Relaxed structures: GaAs0.625Sb0.375/In0.5Ga0.5As on In0.375Al0.625As(001)

Each layer is strained to the substrate's lattice, and an alloy is one quasirandom cell.

Bulk In0.5Ga0.5As, strained in its (001) plane (16 As, 8 Ga and 8 In atoms), relaxed in r2SCAN+rVV10:
32
Lattice="8.235 0 0 0 8.235 0 0 0 11.8232" pbc="T T T"
Ga 4.149 4.148 0.685
Ga 8.197 4.156 0.672
Ga 4.157 8.197 0.697
In 8.2 8.202 0.688
As 2.054 4.12 1.988
As 2.167 0.004 2.101
As 6.173 4.218 2.104
As 6.07 8.13 2.218
In 2.102 2.101 3.642
In 6.139 2.093 3.648
In 2.094 6.14 3.636
Ga 6.135 6.135 3.637
As 8.126 6.175 5.05
As 0.005 2.054 5.173
As 4.223 6.071 5.172
As 4.119 2.167 5.295
Ga 4.158 4.158 6.708
In 8.2 4.155 6.697
In 4.154 8.199 6.709
In 8.193 8.192 6.704
As 2.163 4.224 8.128
As 6.075 4.121 8.241
As 2.055 8.126 8.244
As 6.174 0.004 8.357
Ga 2.097 6.137 9.65
In 2.092 2.093 9.657
Ga 6.137 2.097 9.672
Ga 6.145 6.145 9.661
As 0.003 6.074 10.976
As 8.13 2.164 11.084
As 4.122 6.172 11.085
As 4.22 2.055 11.192

A superlattice of the two layers (41 As, 36 Ga, 12 In and 7 Sb atoms), relaxed in r2SCAN:
96
Lattice="8.235 0 0 0 8.235 0 0 0 35.195" pbc="T T T"
Ga 8.22 0.007 0.75
Ga 8.219 4.108 0.79
Ga 4.133 8.217 0.795
Ga 4.134 4.135 0.856
As 2.04 8.225 2.137
As 6.196 0.01 2.169
As 2.036 4.123 2.197
As 6.2 4.107 2.231
Ga 1.978 6.2 3.546
Ga 2.05 2.03 3.57
Ga 6.185 2.032 3.604
Ga 6.26 6.202 3.552
As 0.008 2.024 4.985
As 4.11 2.008 4.984
As 0.003 6.218 5
Sb 4.117 6.203 5.049
Ga 0.003 4.116 6.299
Ga 4.115 3.982 6.414
Ga 0.003 0.013 6.463
Ga 4.115 0.111 6.571
As 2.024 0.047 7.928
As 6.212 0.048 7.926
Sb 2.022 4.085 7.936
Sb 6.213 4.084 7.932
Ga 2.056 6.287 9.358
Ga 6.18 6.286 9.358
Ga 1.946 1.962 9.475
Ga 6.289 1.962 9.475
As 0.001 2.009 10.969
Sb 4.117 2.008 10.952
Sb 0.002 6.208 10.957
Sb 4.116 6.226 10.955
Ga 0.002 4.005 12.417
Ga 0.002 0.096 12.497
Ga 4.115 4.109 12.486
Ga 4.115 0.006 12.606
As 6.192 4.076 13.839
As 2.022 0.036 13.94
As 6.213 0.031 13.926
As 2.042 4.071 13.854
Ga 1.959 6.145 15.216
Ga 6.273 6.145 15.208
Ga 6.167 2.08 15.329
Ga 2.069 2.08 15.363
As 8.216 2.145 16.706
As 8.23 6.087 16.669
Sb 4.119 6.171 16.693
As 4.139 2.061 16.774
Ga 4.138 0.061 18.227
Ga 4.132 4.053 18.22
Ga 8.214 4.126 18.153
In 8.213 8.223 18.203
As 2.042 4.102 19.528
As 6.185 4.177 19.609
As 2.161 0.022 19.65
As 6.072 8.162 19.732
Ga 6.131 6.13 21.133
In 2.084 2.104 21.21
In 6.157 2.093 21.212
In 2.096 6.138 21.166
As 8.118 6.172 22.576
As 4.23 6.069 22.702
As 0.004 2.052 22.757
As 4.121 2.17 22.844
Ga 4.162 4.163 24.261
In 8.199 4.168 24.257
In 4.154 8.197 24.256
In 8.188 8.175 24.265
As 2.167 4.228 25.689
As 6.073 4.127 25.805
As 2.058 8.121 25.806
As 6.168 0.004 25.922
In 2.094 2.093 27.226
Ga 6.134 2.101 27.246
Ga 2.101 6.136 27.224
Ga 6.142 6.147 27.235
As 0.002 6.071 28.55
As 8.129 2.173 28.659
As 4.123 6.173 28.669
As 4.22 2.058 28.782
Ga 4.15 4.156 30.108
Ga 8.194 4.162 30.088
Ga 4.162 8.192 30.117
In 8.201 8.203 30.077
As 2.052 4.13 31.414
As 6.174 4.236 31.545
As 2.154 8.231 31.503
As 6.092 8.118 31.634
In 2.092 2.091 33.044
In 6.146 2.084 33.052
In 2.071 6.152 33.07
Ga 6.161 6.15 33.109
As 0.003 2.069 34.605
As 4.199 6.15 34.61
As 8.15 6.165 34.575
As 4.118 2.083 34.689
